Relaxed structures from a DFT study of W substituting for Si at the coincidence interface of tetragonal WSi2(110) with Ti-terminated TiN(111)

They can include metastable forms and reference structures, such as a clean host or a free molecule. Learned potentials proposed many of the starting structures, and made any amorphous part.

A periodic cell (N27Si47Ti36W25), relaxed in r2SCAN with the first 30 atoms held:
135
Lattice="9.0291 0 0 4.4596 7.8509 0 1.1133 0.648 23.2139" pbc="T T T"
N 1.393 0.815 18.825
N 4.409 0.815 18.827
N 7.416 0.819 18.832
N 2.883 3.438 18.827
N 5.902 3.44 18.822
N 8.902 3.415 18.766
N 4.371 6.05 18.832
N 7.362 6.061 18.766
N 10.405 6.061 18.758
Ti 8.887 5.177 19.726
Ti 10.403 2.574 19.937
Ti 7.372 7.781 19.937
Ti 4.415 2.574 20.029
Ti 7.415 2.587 19.98
Ti 5.908 5.177 19.98
Ti 11.872 5.18 19.973
Ti 10.364 7.771 19.973
Ti 13.375 7.789 20.056
Si 8.938 2.495 22.19
Si 11.162 3.832 22.215
Si 6.611 3.853 22.22
Si 6.58 6.546 22.19
Si 11.195 6.52 22.194
Si 8.841 7.819 22.215
W 6.651 1.257 22.339
W 4.374 5.169 22.339
W 8.888 5.178 22.281
W 2.152 1.257 22.361
Si 4.374 2.55 22.499
Si 13.404 7.806 22.52
Si 6.669 1.274 1.328
W 8.916 2.582 1.335
Si 6.659 3.892 1.29
Si 11.164 3.888 1.33
Si 4.387 5.192 1.33
Si 8.893 5.191 1.284
W 6.634 6.5 1.335
Si 8.881 7.81 1.331
Si 2.14 1.262 1.388
W 4.418 2.587 1.365
W 11.133 6.495 1.369
Si 13.414 7.824 1.394
W 1.033 0.627 3.621
W 5.546 0.626 3.609
Si 3.295 1.944 3.622
Si 7.801 1.948 3.603
Si 5.524 3.241 3.617
Si 10.029 3.243 3.602
W 3.261 4.552 3.612
W 7.775 4.553 3.601
Si 5.523 5.861 3.607
Si 10.021 5.86 3.613
Si 7.751 7.159 3.6
Si 12.261 7.162 3.615
Si 2.158 1.292 5.872
Si 6.659 1.293 5.877
W 4.406 2.602 5.878
W 8.921 2.603 5.869
Si 6.657 3.912 5.862
Si 11.179 3.909 5.887
Si 4.376 5.203 5.88
Si 8.886 5.209 5.864
W 6.633 6.526 5.873
W 11.147 6.523 5.861
Si 8.889 7.844 5.887
Si 13.408 7.843 5.873
W 1.036 0.659 8.112
W 5.557 0.654 8.122
W 7.766 4.559 8.118
Si 5.51 5.88 8.14
Si 10.034 5.892 8.105
Si 12.258 7.177 8.091
Si 3.291 1.944 8.205
Si 7.79 1.961 8.157
Si 5.529 3.274 8.175
Si 10.045 3.262 8.164
W 3.26 4.574 8.153
Si 7.767 7.198 8.177
Si 8.909 5.291 10.203
Si 13.365 7.851 10.185
W 11.131 6.538 10.347
W 8.913 2.616 10.379
W 4.419 2.705 10.396
W 6.634 6.537 10.353
Si 6.705 3.944 10.494
Si 11.138 3.967 10.508
Si 4.338 5.331 10.538
Si 6.719 1.247 10.57
Si 2.065 1.257 10.572
W 8.849 7.955 10.657
Ti 5.853 5.129 12.747
Ti 8.873 5.184 12.703
Ti 13.392 7.788 12.667
Ti 7.394 2.578 12.781
Ti 10.42 2.576 12.786
Ti 11.925 5.146 12.784
Ti 4.396 2.48 12.94
Ti 7.363 7.786 12.874
Ti 10.383 7.793 12.853
N 8.914 1.682 13.912
N 7.384 4.302 13.913
N 10.399 4.305 13.91
N 5.841 6.894 13.929
N 11.913 6.899 13.933
N 2.868 1.67 13.979
N 5.931 1.669 13.972
N 4.38 4.287 13.953
N 8.882 6.909 13.973
Ti 1.387 0.81 15.138
Ti 7.42 0.807 15.139
Ti 5.904 3.428 15.147
Ti 8.902 3.437 15.086
Ti 4.374 6.036 15.129
Ti 7.375 6.016 15.102
Ti 10.389 6.018 15.108
Ti 4.406 0.798 15.182
Ti 2.868 3.42 15.15
N 8.888 5.168 16.34
N 7.41 2.543 16.369
N 10.406 2.543 16.369
N 4.398 2.558 16.409
N 5.87 5.178 16.375
N 11.911 5.179 16.373
N 7.347 7.789 16.379
N 10.398 7.79 16.379
N 13.385 7.784 16.375
Ti 8.92 1.691 17.608
Ti 7.373 4.29 17.574
Ti 10.42 4.294 17.576
Ti 5.871 6.922 17.615
Ti 8.884 6.943 17.576
Ti 11.885 6.918 17.621
Ti 2.905 1.692 17.654
Ti 5.902 1.69 17.667
Ti 4.38 4.298 17.655

A periodic cell (N27Si47Ti36W25), relaxed in r2SCAN with the first 30 atoms held:
135
Lattice="9.0291 0 0 4.4596 7.8509 0 1.1133 0.648 23.2139" pbc="T T T"
N 1.393 0.815 18.825
N 4.409 0.815 18.827
N 7.416 0.819 18.832
N 2.883 3.438 18.827
N 5.902 3.44 18.822
N 8.902 3.415 18.766
N 4.371 6.05 18.832
N 7.362 6.061 18.766
N 10.405 6.061 18.758
Ti 8.887 5.177 19.726
Ti 10.403 2.574 19.937
Ti 7.372 7.781 19.937
Ti 4.415 2.574 20.029
Ti 7.415 2.587 19.98
Ti 5.908 5.177 19.98
Ti 11.872 5.18 19.973
Ti 10.364 7.771 19.973
Ti 13.375 7.789 20.056
Si 8.938 2.495 22.19
Si 11.162 3.832 22.215
Si 6.611 3.853 22.22
Si 6.58 6.546 22.19
Si 11.195 6.52 22.194
Si 8.841 7.819 22.215
W 6.651 1.257 22.339
W 4.374 5.169 22.339
W 8.888 5.178 22.281
W 2.152 1.257 22.361
Si 4.374 2.55 22.499
Si 13.404 7.806 22.52
Si 6.652 1.272 1.33
W 8.898 2.58 1.335
Si 6.642 3.89 1.289
Si 11.147 3.886 1.33
Si 4.37 5.19 1.331
Si 8.876 5.19 1.285
W 6.617 6.497 1.335
Si 8.864 7.808 1.33
Si 2.123 1.26 1.388
W 4.401 2.585 1.367
W 11.116 6.493 1.367
Si 13.397 7.822 1.395
W 0.999 0.624 3.619
W 5.514 0.623 3.609
Si 3.262 1.941 3.623
Si 7.767 1.943 3.602
Si 5.492 3.238 3.618
Si 9.996 3.239 3.604
W 3.228 4.548 3.611
W 7.742 4.548 3.602
Si 5.489 5.857 3.605
Si 9.989 5.856 3.612
Si 7.717 7.154 3.602
Si 12.228 7.159 3.616
Si 2.107 1.287 5.87
Si 6.611 1.286 5.885
W 4.356 2.596 5.879
W 8.872 2.594 5.872
Si 6.608 3.905 5.865
Si 11.133 3.907 5.882
Si 4.332 5.2 5.885
Si 8.835 5.204 5.865
W 6.582 6.521 5.869
W 11.099 6.518 5.86
Si 8.839 7.838 5.878
Si 13.358 7.835 5.873
W 0.987 0.642 8.12
W 5.475 0.635 8.119
Si 9.979 3.257 8.141
W 7.702 4.568 8.114
Si 9.976 5.88 8.099
Si 12.191 7.179 8.1
Si 7.718 1.945 8.18
Si 3.208 1.953 8.178
Si 5.467 3.246 8.197
W 3.195 4.572 8.152
Si 5.45 5.872 8.166
Si 7.696 7.188 8.155
Si 8.839 5.255 10.208
Si 13.264 7.869 10.189
W 8.845 2.615 10.359
W 4.247 2.651 10.385
W 6.589 6.525 10.38
W 11.073 6.542 10.352
Si 2.02 1.239 10.528
Si 6.62 3.945 10.529
Si 11.059 3.993 10.501
Si 4.298 5.311 10.533
Si 8.834 7.834 10.541
W 6.538 1.371 10.68
Ti 10.493 2.572 12.743
Ti 8.906 5.16 12.692
Ti 13.419 7.795 12.675
Ti 11.94 5.137 12.776
Ti 5.874 5.184 12.784
Ti 7.371 7.814 12.797
Ti 4.507 2.503 12.929
Ti 7.448 2.566 12.88
Ti 10.413 7.77 12.863
N 8.963 1.672 13.917
N 7.407 4.326 13.935
N 10.434 4.296 13.91
N 5.888 6.92 13.916
N 8.88 6.908 13.928
N 11.93 6.911 13.926
N 2.929 1.686 13.958
N 5.977 1.659 14.033
N 4.412 4.291 13.951
Ti 1.417 0.819 15.121
Ti 2.898 3.426 15.136
Ti 8.936 3.445 15.091
Ti 4.386 6.047 15.129
Ti 7.404 6.041 15.085
Ti 10.399 6.031 15.094
Ti 4.425 0.799 15.171
Ti 7.447 0.804 15.16
Ti 5.923 3.441 15.176
N 8.904 5.175 16.34
N 7.431 2.548 16.382
N 10.427 2.547 16.367
N 4.411 2.561 16.405
N 5.882 5.187 16.376
N 11.924 5.182 16.367
N 7.365 7.798 16.375
N 10.408 7.787 16.38
N 13.408 7.788 16.378
Ti 2.91 1.696 17.648
Ti 8.929 1.692 17.615
Ti 7.381 4.293 17.579
Ti 10.431 4.299 17.572
Ti 5.88 6.923 17.609
Ti 8.89 6.942 17.578
Ti 11.891 6.917 17.621
Ti 5.909 1.688 17.666
Ti 4.386 4.301 17.662

A periodic cell (N27Si47Ti36W25), relaxed in r2SCAN with the first 30 atoms held:
135
Lattice="9.0291 0 0 4.4596 7.8509 0 1.1133 0.648 23.2139" pbc="T T T"
N 1.393 0.815 18.825
N 4.409 0.815 18.827
N 7.416 0.819 18.832
N 2.883 3.438 18.827
N 5.902 3.44 18.822
N 8.902 3.415 18.766
N 4.371 6.05 18.832
N 7.362 6.061 18.766
N 10.405 6.061 18.758
Ti 8.887 5.177 19.726
Ti 10.403 2.574 19.937
Ti 7.372 7.781 19.937
Ti 4.415 2.574 20.029
Ti 7.415 2.587 19.98
Ti 5.908 5.177 19.98
Ti 11.872 5.18 19.973
Ti 10.364 7.771 19.973
Ti 13.375 7.789 20.056
Si 8.938 2.495 22.19
Si 11.162 3.832 22.215
Si 6.611 3.853 22.22
Si 6.58 6.546 22.19
Si 11.195 6.52 22.194
Si 8.841 7.819 22.215
W 6.651 1.257 22.339
W 4.374 5.169 22.339
W 8.888 5.178 22.281
W 2.152 1.257 22.361
Si 4.374 2.55 22.499
Si 13.404 7.806 22.52
Si 6.684 1.271 1.327
W 8.931 2.579 1.332
Si 6.674 3.889 1.291
Si 11.179 3.886 1.332
Si 4.403 5.19 1.327
Si 8.908 5.189 1.283
W 6.65 6.498 1.332
Si 8.896 7.808 1.332
Si 2.155 1.258 1.388
W 4.434 2.585 1.361
W 11.147 6.492 1.368
Si 13.429 7.821 1.393
W 1.063 0.623 3.616
W 5.576 0.623 3.607
Si 3.324 1.939 3.619
Si 7.831 1.942 3.604
Si 5.555 3.237 3.616
Si 10.059 3.237 3.6
W 3.292 4.546 3.607
W 7.805 4.547 3.595
Si 5.553 5.856 3.604
Si 10.052 5.855 3.615
Si 7.78 7.153 3.6
Si 12.291 7.157 3.612
Si 2.205 1.287 5.868
Si 6.704 1.281 5.878
W 4.451 2.595 5.876
W 8.962 2.596 5.864
Si 6.702 3.905 5.86
Si 11.223 3.904 5.884
Si 4.422 5.202 5.878
Si 8.93 5.201 5.859
W 6.68 6.516 5.864
W 11.188 6.516 5.854
Si 8.934 7.836 5.884
Si 13.449 7.831 5.872
W 1.095 0.641 8.076
W 5.622 0.634 8.14
Si 5.59 3.257 8.147
W 3.325 4.58 8.14
W 7.821 4.555 8.12
Si 10.093 5.878 8.097
Si 12.319 7.173 8.099
Si 3.33 1.942 8.219
Si 7.851 1.95 8.156
Si 10.114 3.244 8.156
Si 5.57 5.869 8.156
Si 7.813 7.197 8.156
Si 8.989 5.235 10.212
Si 13.501 7.861 10.185
W 4.521 2.634 10.36
W 8.993 2.605 10.37
W 6.704 6.538 10.37
W 11.19 6.516 10.358
Si 6.784 1.213 10.525
Si 11.232 3.927 10.509
Si 6.796 3.959 10.501
Si 4.402 5.304 10.525
Si 8.959 7.831 10.507
W 2.279 1.331 10.714
Ti 7.327 2.563 12.737
Ti 5.844 5.113 12.737
Ti 8.82 5.138 12.685
Ti 13.367 7.785 12.684
Ti 11.903 5.184 12.813
Ti 10.381 7.798 12.813
Ti 4.292 2.504 12.937
Ti 10.36 2.55 12.886
Ti 7.33 7.757 12.885
N 8.864 1.665 13.926
N 7.352 4.284 13.917
N 10.378 4.324 13.922
N 5.822 6.892 13.926
N 8.881 6.896 13.922
N 11.873 6.915 13.921
N 2.834 1.655 14.033
N 5.871 1.676 13.953
N 4.353 4.285 13.953
Ti 7.397 0.808 15.132
Ti 5.878 3.426 15.131
Ti 8.873 3.439 15.093
Ti 4.351 6.04 15.133
Ti 7.37 6.024 15.092
Ti 10.359 6.034 15.091
Ti 1.366 0.8 15.156
Ti 4.383 0.794 15.18
Ti 2.85 3.427 15.181
N 8.872 5.169 16.343
N 7.389 2.544 16.368
N 10.388 2.543 16.382
N 4.386 2.558 16.407
N 5.857 5.176 16.368
N 11.899 5.184 16.376
N 7.338 7.783 16.382
N 10.38 7.793 16.376
N 13.365 7.784 16.381
Ti 8.91 1.691 17.616
Ti 7.364 4.291 17.573
Ti 10.415 4.299 17.578
Ti 5.867 6.919 17.615
Ti 8.878 6.939 17.578
Ti 11.875 6.916 17.617
Ti 2.896 1.69 17.656
Ti 5.895 1.69 17.661
Ti 4.377 4.298 17.661

A periodic cell (N27Si47Ti36W25), relaxed in r2SCAN with the first 30 atoms held:
135
Lattice="9.0291 0 0 4.4596 7.8509 0 1.1133 0.648 23.2139" pbc="T T T"
N 1.393 0.815 18.825
N 4.409 0.815 18.827
N 7.416 0.819 18.832
N 2.883 3.438 18.827
N 5.902 3.44 18.822
N 8.902 3.415 18.766
N 4.371 6.05 18.832
N 7.362 6.061 18.766
N 10.405 6.061 18.758
Ti 8.887 5.177 19.726
Ti 10.403 2.574 19.937
Ti 7.372 7.781 19.937
Ti 4.415 2.574 20.029
Ti 7.415 2.587 19.98
Ti 5.908 5.177 19.98
Ti 11.872 5.18 19.973
Ti 10.364 7.771 19.973
Ti 13.375 7.789 20.056
Si 8.938 2.495 22.19
Si 11.162 3.832 22.215
Si 6.611 3.853 22.22
Si 6.58 6.546 22.19
Si 11.195 6.52 22.194
Si 8.841 7.819 22.215
W 6.651 1.257 22.339
W 4.374 5.169 22.339
W 8.888 5.178 22.281
W 2.152 1.257 22.361
Si 4.374 2.55 22.499
Si 13.404 7.806 22.52
Si 6.657 1.255 1.33
W 8.903 2.563 1.332
Si 6.648 3.874 1.289
Si 11.153 3.87 1.329
Si 4.376 5.175 1.33
Si 8.882 5.174 1.285
W 6.623 6.482 1.332
Si 8.87 7.792 1.329
Si 2.129 1.243 1.388
W 4.407 2.569 1.365
W 11.121 6.477 1.364
Si 13.403 7.806 1.394
W 1.011 0.592 3.615
W 5.523 0.592 3.607
Si 3.273 1.909 3.622
Si 7.779 1.912 3.601
Si 5.504 3.207 3.615
Si 10.007 3.207 3.601
W 3.239 4.516 3.607
W 7.752 4.516 3.597
Si 5.501 5.825 3.601
Si 10 5.824 3.608
Si 7.728 7.123 3.601
Si 12.239 7.127 3.615
Si 2.123 1.239 5.868
Si 6.626 1.238 5.882
W 4.372 2.548 5.877
W 8.889 2.543 5.864
Si 6.621 3.857 5.861
Si 11.145 3.861 5.88
Si 4.346 5.155 5.882
Si 8.855 5.158 5.861
W 6.599 6.478 5.864
W 11.117 6.474 5.853
Si 8.858 7.789 5.88
Si 13.375 7.788 5.868
W 1.005 0.588 8.119
W 5.5 0.566 8.141
W 3.205 4.508 8.141
W 7.732 4.504 8.073
Si 9.99 5.818 8.097
Si 12.214 7.112 8.091
Si 3.236 1.887 8.153
Si 7.738 1.903 8.158
Si 5.494 3.201 8.213
Si 10.003 3.192 8.155
Si 5.473 5.794 8.158
Si 7.714 7.126 8.155
Si 8.818 5.136 10.199
Si 13.321 7.757 10.188
W 4.319 2.517 10.368
W 8.867 2.549 10.366
W 6.593 6.457 10.366
W 11.1 6.464 10.355
Si 2 1.168 10.542
Si 6.67 1.187 10.549
Si 11.101 3.904 10.499
Si 4.324 5.217 10.549
Si 8.873 7.729 10.498
W 6.539 3.809 10.686
Ti 8.877 5.171 12.712
Ti 13.435 7.825 12.666
Ti 10.468 2.567 12.753
Ti 11.906 5.188 12.811
Ti 7.399 7.841 12.752
Ti 10.385 7.798 12.81
Ti 4.471 2.609 12.942
Ti 7.429 2.569 12.869
Ti 5.899 5.199 12.868
N 8.967 1.69 13.936
N 10.415 4.312 13.911
N 8.889 6.934 13.911
N 11.913 6.939 13.917
N 5.894 6.97 13.936
N 2.924 1.707 13.95
N 5.943 1.682 13.972
N 4.394 4.345 13.973
N 7.412 4.319 13.976
Ti 1.422 0.833 15.12
Ti 4.427 0.818 15.149
Ti 7.435 0.817 15.142
Ti 2.893 3.453 15.149
Ti 8.943 3.455 15.11
Ti 4.378 6.068 15.142
Ti 7.418 6.077 15.109
Ti 10.393 6.055 15.092
Ti 5.914 3.447 15.179
N 8.904 5.187 16.345
N 4.407 2.57 16.41
N 7.424 2.552 16.38
N 10.425 2.557 16.374
N 5.882 5.202 16.38
N 11.919 5.2 16.372
N 7.368 7.809 16.374
N 10.404 7.803 16.371
N 13.402 7.806 16.377
Ti 2.911 1.699 17.642
Ti 8.925 1.695 17.615
Ti 7.377 4.298 17.579
Ti 10.429 4.306 17.575
Ti 5.878 6.93 17.615
Ti 8.891 6.949 17.576
Ti 11.888 6.923 17.62
Ti 5.906 1.693 17.667
Ti 4.386 4.306 17.667

A periodic cell (N27Si47Ti36W25), relaxed in r2SCAN with the first 30 atoms held:
135
Lattice="9.0291 0 0 4.4596 7.8509 0 1.1133 0.648 23.2139" pbc="T T T"
N 1.393 0.815 18.825
N 4.409 0.815 18.827
N 7.416 0.819 18.832
N 2.883 3.438 18.827
N 5.902 3.44 18.822
N 8.902 3.415 18.766
N 4.371 6.05 18.832
N 7.362 6.061 18.766
N 10.405 6.061 18.758
Ti 8.887 5.177 19.726
Ti 10.403 2.574 19.937
Ti 7.372 7.781 19.937
Ti 4.415 2.574 20.029
Ti 7.415 2.587 19.98
Ti 5.908 5.177 19.98
Ti 11.872 5.18 19.973
Ti 10.364 7.771 19.973
Ti 13.375 7.789 20.056
Si 8.938 2.495 22.19
Si 11.162 3.832 22.215
Si 6.611 3.853 22.22
Si 6.58 6.546 22.19
Si 11.195 6.52 22.194
Si 8.841 7.819 22.215
W 6.651 1.257 22.339
W 4.374 5.169 22.339
W 8.888 5.178 22.281
W 2.152 1.257 22.361
Si 4.374 2.55 22.499
Si 13.404 7.806 22.52
Si 6.668 1.261 1.328
W 8.914 2.57 1.333
Si 6.659 3.88 1.288
Si 11.163 3.876 1.327
Si 4.386 5.181 1.328
Si 8.892 5.179 1.286
W 6.634 6.488 1.333
Si 8.88 7.798 1.328
Si 2.14 1.249 1.386
W 4.418 2.575 1.363
W 11.131 6.483 1.365
Si 13.414 7.811 1.394
W 1.032 0.604 3.617
W 5.546 0.601 3.605
Si 3.294 1.92 3.618
Si 7.8 1.924 3.599
Si 5.525 3.219 3.616
Si 10.028 3.22 3.598
W 3.259 4.53 3.605
W 7.774 4.528 3.601
Si 5.523 5.837 3.599
Si 10.019 5.835 3.61
Si 7.75 7.134 3.598
Si 12.258 7.138 3.616
Si 2.156 1.257 5.864
Si 6.655 1.258 5.863
W 4.4 2.564 5.865
W 8.918 2.563 5.866
Si 6.655 3.876 5.881
Si 11.176 3.877 5.881
Si 4.378 5.169 5.863
Si 8.886 5.174 5.868
W 6.631 6.492 5.866
W 11.143 6.488 5.866
Si 8.889 7.806 5.881
Si 13.407 7.806 5.863
W 1.046 0.61 8.109
W 5.545 0.615 8.138
Si 7.79 1.909 8.137
Si 10.036 3.234 8.147
W 3.273 4.52 8.139
W 7.756 4.516 8.112
Si 5.506 5.834 8.137
Si 7.767 7.132 8.148
Si 12.252 7.133 8.068
Si 3.284 1.913 8.178
Si 5.525 3.217 8.169
Si 10.004 5.825 8.159
Si 13.378 7.787 10.166
W 8.925 2.54 10.341
W 6.617 6.507 10.343
W 11.155 6.494 10.309
W 4.407 2.565 10.416
Si 6.654 3.875 10.419
Si 11.193 3.881 10.418
Si 8.902 7.815 10.417
Si 2.096 1.222 10.522
Si 6.714 1.197 10.528
Si 4.356 5.248 10.527
W 8.904 5.181 10.662
Ti 13.401 7.807 12.641
Ti 7.382 2.577 12.736
Ti 10.433 2.572 12.743
Ti 5.882 5.156 12.737
Ti 7.385 7.813 12.743
Ti 11.904 5.174 12.773
Ti 10.372 7.807 12.773
Ti 4.397 2.567 12.984
Ti 8.887 5.18 13.1
N 5.922 1.685 13.947
N 8.919 1.695 13.892
N 4.385 4.328 13.947
N 5.873 6.927 13.892
N 11.894 6.929 13.895
N 2.883 1.684 13.956
N 7.351 4.284 13.971
N 10.444 4.283 13.97
N 8.877 6.976 13.969
Ti 1.403 0.822 15.101
Ti 7.417 0.819 15.103
Ti 8.906 3.399 15.142
Ti 4.369 6.053 15.104
Ti 7.35 6.075 15.143
Ti 4.407 0.79 15.164
Ti 2.859 3.451 15.163
Ti 5.917 3.45 15.17
Ti 10.417 6.07 15.154
N 7.405 2.537 16.375
N 10.416 2.537 16.375
N 4.397 2.565 16.413
N 5.858 5.193 16.376
N 8.889 5.179 16.364
N 11.927 5.193 16.376
N 7.346 7.813 16.375
N 10.401 7.814 16.376
N 13.387 7.798 16.36
Ti 2.904 1.695 17.649
Ti 8.918 1.694 17.605
Ti 7.373 4.296 17.578
Ti 10.423 4.301 17.581
Ti 5.872 6.925 17.604
Ti 8.883 6.946 17.581
Ti 11.883 6.921 17.611
Ti 5.904 1.69 17.661
Ti 4.382 4.306 17.661

A periodic cell (N27Si47Ti36W25), relaxed in r2SCAN with the first 30 atoms held:
135
Lattice="9.0291 0 0 4.4596 7.8509 0 1.1133 0.648 23.2139" pbc="T T T"
N 1.393 0.815 18.825
N 4.409 0.815 18.827
N 7.416 0.819 18.832
N 2.883 3.438 18.827
N 5.902 3.44 18.822
N 8.902 3.415 18.766
N 4.371 6.05 18.832
N 7.362 6.061 18.766
N 10.405 6.061 18.758
Ti 8.887 5.177 19.726
Ti 10.403 2.574 19.937
Ti 7.372 7.781 19.937
Ti 4.415 2.574 20.029
Ti 7.415 2.587 19.98
Ti 5.908 5.177 19.98
Ti 11.872 5.18 19.973
Ti 10.364 7.771 19.973
Ti 13.375 7.789 20.056
Si 8.938 2.495 22.19
Si 11.162 3.832 22.215
Si 6.611 3.853 22.22
Si 6.58 6.546 22.19
Si 11.195 6.52 22.194
Si 8.841 7.819 22.215
W 6.651 1.257 22.339
W 4.374 5.169 22.339
W 8.888 5.178 22.281
W 2.152 1.257 22.361
Si 4.374 2.55 22.499
Si 13.404 7.806 22.52
Si 6.666 1.26 1.326
W 8.912 2.568 1.331
Si 6.656 3.878 1.286
Si 11.161 3.874 1.328
Si 4.385 5.179 1.326
Si 8.891 5.178 1.283
W 6.631 6.486 1.331
Si 8.878 7.796 1.328
Si 2.137 1.247 1.385
W 4.415 2.574 1.362
W 11.129 6.481 1.363
Si 13.412 7.81 1.395
W 1.027 0.6 3.617
W 5.542 0.598 3.602
Si 3.287 1.916 3.618
Si 7.795 1.918 3.598
Si 5.52 3.215 3.611
Si 10.024 3.215 3.594
W 3.254 4.527 3.603
W 7.769 4.524 3.595
Si 5.516 5.834 3.598
Si 10.019 5.834 3.611
Si 7.744 7.131 3.594
Si 12.257 7.136 3.612
Si 6.653 1.248 5.878
Si 2.147 1.251 5.889
W 4.401 2.563 5.861
W 8.911 2.56 5.861
Si 6.648 3.871 5.852
Si 11.172 3.868 5.859
Si 4.37 5.17 5.878
Si 8.877 5.168 5.851
W 6.627 6.486 5.861
W 11.142 6.486 5.862
Si 8.88 7.806 5.859
Si 13.396 7.799 5.875
W 1.04 0.606 8.11
W 5.526 0.604 8.131
Si 7.792 1.89 8.143
Si 10.036 3.215 8.132
W 3.254 4.507 8.131
W 7.753 4.513 8.101
Si 5.492 5.842 8.142
Si 10.03 5.838 8.066
Si 7.752 7.139 8.131
Si 3.271 1.904 8.164
Si 5.516 3.211 8.165
Si 12.283 7.15 8.165
Si 8.905 5.183 10.178
W 8.9 2.601 10.335
W 6.658 6.454 10.333
W 11.112 6.467 10.302
Si 2.121 1.236 10.419
Si 6.663 1.222 10.409
W 4.389 2.553 10.403
Si 4.354 5.187 10.407
Si 6.669 3.883 10.491
Si 11.143 3.906 10.499
Si 8.899 7.758 10.498
W 13.38 7.785 10.708
Ti 7.401 2.549 12.724
Ti 10.437 2.54 12.729
Ti 5.867 5.187 12.723
Ti 8.885 5.178 12.662
Ti 7.359 7.829 12.727
Ti 11.923 5.193 12.763
Ti 10.398 7.812 12.762
Ti 4.406 2.573 12.973
Ti 13.411 7.814 13.141
N 4.389 4.331 13.95
N 7.392 4.308 13.877
N 10.411 4.308 13.88
N 8.883 6.934 13.88
N 2.889 1.687 13.962
N 5.926 1.687 13.95
N 8.917 1.756 13.972
N 5.924 6.897 13.971
N 11.86 6.909 13.979
Ti 4.407 0.8 15.135
Ti 2.867 3.446 15.135
Ti 8.912 3.449 15.074
Ti 5.919 3.452 15.135
Ti 7.395 6.055 15.072
Ti 10.39 6.054 15.083
Ti 1.446 0.848 15.198
Ti 7.377 0.847 15.199
Ti 4.374 6.004 15.198
N 8.891 5.181 16.337
N 4.402 2.567 16.395
N 7.412 2.568 16.375
N 10.412 2.569 16.377
N 5.889 5.184 16.375
N 11.901 5.185 16.376
N 7.372 7.793 16.377
N 10.382 7.795 16.376
N 13.39 7.799 16.41
Ti 2.907 1.697 17.643
Ti 8.921 1.696 17.625
Ti 7.372 4.296 17.564
Ti 10.424 4.303 17.561
Ti 5.876 6.926 17.625
Ti 8.885 6.946 17.562
Ti 11.885 6.922 17.631
Ti 5.9 1.693 17.658
Ti 4.383 4.301 17.658

A slab (N27Si47Ti36W25, net moment 5.3 μB), relaxed in r2SCAN with the first 30 atoms held:
135
Lattice="9.0291 0 0 4.4596 7.8509 0 0 0 33.88" pbc="T T F"
N 1.391 0.818 12.52
N 4.408 0.818 12.522
N 7.414 0.821 12.527
N 2.881 3.44 12.522
N 5.901 3.442 12.517
N 8.901 3.417 12.461
N 4.369 6.053 12.527
N 7.361 6.063 12.461
N 10.404 6.063 12.454
Ti 8.886 5.18 13.422
Ti 10.402 2.576 13.632
Ti 7.371 7.783 13.632
Ti 4.413 2.576 13.725
Ti 7.414 2.59 13.675
Ti 5.907 5.179 13.675
Ti 11.871 5.183 13.668
Ti 10.363 7.774 13.668
Ti 13.374 7.792 13.751
Si 8.937 2.497 15.885
Si 11.16 3.834 15.91
Si 6.61 3.855 15.916
Si 6.579 6.549 15.885
Si 11.193 6.523 15.89
Si 8.839 7.822 15.91
W 6.65 1.259 16.034
W 4.373 5.172 16.034
W 8.887 5.18 15.976
W 2.151 1.26 16.056
Si 4.372 2.553 16.194
Si 13.402 7.808 16.215
Ti 4.404 2.572 6.504
Ti 7.4 2.57 6.502
Ti 10.423 2.561 6.503
Ti 5.883 5.176 6.502
Ti 8.9 5.189 6.504
Ti 11.903 5.186 6.503
Ti 7.367 7.809 6.503
Ti 10.382 7.8 6.503
Ti 13.396 7.805 6.501
N 2.901 1.696 7.611
N 5.909 1.693 7.612
N 8.916 1.693 7.608
N 4.383 4.313 7.612
N 7.395 4.312 7.606
N 10.406 4.309 7.604
N 5.869 6.928 7.608
N 8.88 6.932 7.604
N 11.896 6.932 7.609
Ti 1.398 0.821 8.82
Ti 4.408 0.823 8.82
Ti 7.418 0.822 8.826
Ti 2.886 3.438 8.82
Ti 5.894 3.438 8.82
Ti 8.904 3.436 8.802
Ti 4.372 6.056 8.826
Ti 7.379 6.057 8.802
Ti 10.393 6.057 8.802
N 8.891 5.183 10.043
N 4.398 2.567 10.084
N 7.404 2.555 10.063
N 10.416 2.556 10.064
N 5.871 5.187 10.064
N 11.913 5.187 10.065
N 7.36 7.807 10.064
N 10.388 7.808 10.065
N 13.386 7.799 10.071
Ti 2.906 1.699 11.334
Ti 5.899 1.695 11.348
Ti 8.918 1.697 11.312
Ti 4.381 4.303 11.348
Ti 7.373 4.299 11.268
Ti 10.421 4.304 11.269
Ti 5.874 6.928 11.312
Ti 8.883 6.947 11.27
Ti 11.88 6.923 11.316
Si 5.532 0.597 18.247
Si 7.78 1.913 18.246
W 10.026 3.22 18.249
Si 3.245 4.527 18.247
Si 7.771 4.53 18.207
Si 5.5 5.832 18.246
Si 10.005 5.831 18.203
W 7.745 7.138 18.249
Si 1.035 0.61 18.313
Si 3.251 1.9 18.304
W 5.529 3.226 18.28
W 12.244 7.134 18.283
W 2.142 1.254 20.539
W 6.656 1.253 20.531
Si 4.399 2.568 20.542
Si 8.91 2.573 20.529
Si 6.638 3.871 20.538
Si 11.141 3.871 20.524
W 4.37 5.18 20.531
W 8.887 5.18 20.526
Si 6.631 6.489 20.529
Si 11.134 6.488 20.543
Si 8.862 7.787 20.524
Si 13.372 7.791 20.545
Si 1.027 0.605 22.802
Si 5.536 0.601 22.803
Si 3.262 1.906 22.821
Si 7.775 1.909 22.81
W 5.514 3.217 22.789
W 10.033 3.209 22.793
Si 3.25 4.529 22.803
Si 7.771 4.531 22.798
Si 5.494 5.829 22.81
Si 10.005 5.831 22.801
W 12.259 7.143 22.802
W 7.739 7.151 22.793
W 6.663 1.256 25.044
W 4.376 5.185 25.044
W 8.885 5.179 25.028
W 2.156 1.263 25.095
Si 4.398 2.567 25.103
Si 8.906 2.568 25.089
Si 6.635 3.87 25.065
Si 11.149 3.881 25.11
Si 6.625 6.487 25.089
Si 11.142 6.493 25.088
Si 8.874 7.79 25.11
Si 13.386 7.799 25.104
W 5.51 3.215 27.218
W 10.028 3.225 27.242
W 7.75 7.138 27.242
W 12.264 7.146 27.221
Si 7.792 4.543 27.324
Si 9.999 5.827 27.341
Si 7.76 1.881 27.373
Si 5.461 5.829 27.373
Si 1.032 0.608 27.537
Si 5.574 0.616 27.492
W 3.251 1.9 27.476
Si 3.282 4.554 27.492
